Relaxed surfaces of S3Sc2Na (P-3m1)

Miller indices refer to the conventional cell with roughly a = 3.7 Å, c = 9.6 Å. A slab's termination, or an adsorbate's site, needn't be the most stable one. Unless it was free, the lattice is the bulk crystal's, which may come from another functional.

A (01-12) slab (5 Na, 15 S and 10 Sc atoms), relaxed in r2SCAN+rVV10:
30
Lattice="3.7065 0 0 0 11.5219 0 0 0 25.8302" pbc="T T F"
S 1.853 6.173 7.331
Na 0 3.986 7.49
S 1.853 9.706 7.533
S 1.853 1.76 7.618
Sc 0 7.81 7.74
Sc 0 0.028 7.859
Sc 1.853 1.832 10.233
Na 1.853 5.723 10.185
S 0 7.871 10.187
Sc 1.853 9.691 10.242
S 0 3.613 10.33
S 0 11.515 10.337
S 1.853 9.665 12.833
S 1.853 1.789 12.915
Sc 0 3.676 12.908
Na 0 7.549 12.915
Sc 0 11.423 12.922
S 1.853 5.434 12.998
S 0 3.583 15.494
S 0 11.486 15.5
Sc 1.853 1.745 15.598
Sc 1.853 5.408 15.588
S 0 7.228 15.643
Na 1.853 9.376 15.646
Sc 0 3.549 17.971
Sc 0 7.289 18.09
S 1.853 1.817 18.212
S 1.853 5.393 18.297
Na 0 11.113 18.34
S 1.853 8.926 18.5

A (0001) slab (4 Na, 12 S and 8 Sc atoms), relaxed in r2SCAN+rVV10:
24
Lattice="3.7065 0 0 0 6.4198 0 0 0 34.0353" pbc="T T F"
Na 0 0.001 7.743
S 0 2.153 9.286
S 1.853 5.336 9.278
Sc 1.853 1.098 10.681
Sc 0 4.255 10.687
S 1.853 3.214 12.235
S 0 6.415 12.227
Sc 0 2.14 13.758
Sc 1.853 5.347 13.772
S 1.853 1.069 15.181
S 0 4.28 15.182
Na 0 0.004 17.016
Na 1.853 3.206 17.019
S 0 2.141 18.855
S 1.853 5.35 18.853
Sc 1.853 1.07 20.277
Sc 0 4.283 20.263
S 1.853 3.214 21.809
S 0 6.416 21.801
Sc 1.853 5.375 23.349
Sc 0 2.112 23.355
S 1.853 1.057 24.75
S 0 4.294 24.758
Na 1.853 3.209 26.293

A (01-13) slab (10 Na, 30 S and 20 Sc atoms), relaxed in r2SCAN+rVV10:
60
Lattice="7.413 0 0 -1.8532 13.5747 0 0 0 26.212" pbc="T T F"
Na 0 2.967 7.502
S 1.858 1.122 7.94
S 5.555 1.122 7.94
Sc 1.854 13.089 8.519
Sc 5.559 13.074 8.526
S 0.002 11.222 8.568
S 3.705 11.222 8.569
S 0 7.733 9.013
S 3.707 7.748 9.022
Sc 1.851 9.431 9.141
Sc 5.562 9.434 9.141
Na 1.887 5.701 9.678
Na 5.526 5.701 9.678
S 0 3.587 10.163
S 3.707 3.568 10.195
Sc 1.874 1.799 10.458
Sc 5.54 1.799 10.458
S 3.707 0.003 10.948
S 0 0.013 10.951
Sc 0.003 11.763 11.223
Sc 3.704 11.763 11.223
S 1.852 9.973 11.535
S 5.561 9.974 11.534
Na 0 7.884 11.893
Na 3.707 7.891 11.901
S 1.854 5.865 12.454
S 5.559 5.865 12.454
Sc 0 4.117 12.72
Sc 3.707 4.115 12.699
S 1.853 2.277 13.106
S 5.56 2.277 13.106
Sc 0 0.439 13.513
Sc 3.706 0.438 13.492
S -0.001 12.264 13.758
S 3.707 12.263 13.758
Na 1.853 10.245 14.319
Na 5.559 10.238 14.311
S 0.001 8.156 14.677
S 3.705 8.154 14.678
Sc 1.851 6.365 14.989
Sc 5.562 6.366 14.989
S 3.707 4.541 15.261
S 0 4.551 15.264
Sc 1.833 2.755 15.754
Sc 5.58 2.755 15.754
S 0 0.987 16.017
S 3.706 0.967 16.049
Na -0.034 12.428 16.534
Na 3.74 12.428 16.534
Sc 0.002 8.698 17.071
Sc 3.704 8.695 17.071
S 1.854 10.396 17.199
S 5.559 10.381 17.19
S 1.851 6.907 17.644
S 5.562 6.907 17.643
Sc 0 5.039 17.693
Sc 3.707 5.055 17.686
S 1.848 3.432 18.272
S 5.565 3.432 18.272
Na 3.706 1.587 18.71

A (01-11) slab (10 Na, 30 S and 20 Sc atoms), relaxed in r2SCAN+rVV10:
60
Lattice="7.413 0 0 -1.8532 10.0918 0 0 0 30.1161" pbc="T T F"
Na 0.001 4.91 7.439
S 1.843 6.821 7.763
S 5.57 6.82 7.764
Sc 0 8.244 8.619
Sc 3.707 8.203 8.6
S 3.713 0.015 8.923
S 7.406 0.019 8.923
Sc 1.865 1.666 9.734
Sc 5.548 1.669 9.735
S 0.001 3.425 9.861
S 3.706 3.389 9.953
Na 1.895 5.525 10.356
Na 5.518 5.524 10.356
S -0.001 7.603 10.989
S 3.707 7.612 10.985
Sc 1.849 9.349 11.526
Sc 5.564 9.347 11.527
S 1.851 0.99 12.11
S 5.561 0.988 12.109
Sc 0.001 2.788 12.474
Sc 3.705 2.791 12.495
S 1.852 4.481 13.041
S 5.561 4.481 13.04
Na 0.001 6.55 13.536
Na 3.705 6.551 13.537
S 1.854 8.639 14.008
S 5.559 8.639 14.005
Sc 1.853 0.22 14.573
Sc 5.56 0.218 14.577
S 0 2.045 15.053
S 3.707 2.039 15.063
Sc 1.854 3.864 15.544
Sc 5.559 3.866 15.539
S -0.001 5.536 16.108
S 3.707 5.536 16.111
Na 1.852 7.625 16.58
Na 5.561 7.624 16.579
S 0.002 9.695 17.075
S 3.705 9.695 17.076
Sc 0.001 1.293 17.621
Sc 3.705 1.296 17.642
S 1.855 3.094 18.007
S 5.558 3.096 18.007
Sc 0.004 4.827 18.59
Sc 3.702 4.829 18.589
S 1.854 6.573 19.127
S 5.559 6.564 19.131
Na -0.041 8.65 19.76
Na 3.748 8.651 19.76
S 0.001 0.695 20.163
S 3.706 0.659 20.255
Sc 1.841 2.418 20.382
Sc 5.571 2.415 20.381
S -0.007 4.069 21.193
S 3.713 4.065 21.193
Sc 1.853 5.931 21.498
Sc 5.56 5.972 21.516
S 0.01 7.354 22.353
S 3.696 7.355 22.352
Na 1.853 9.266 22.677
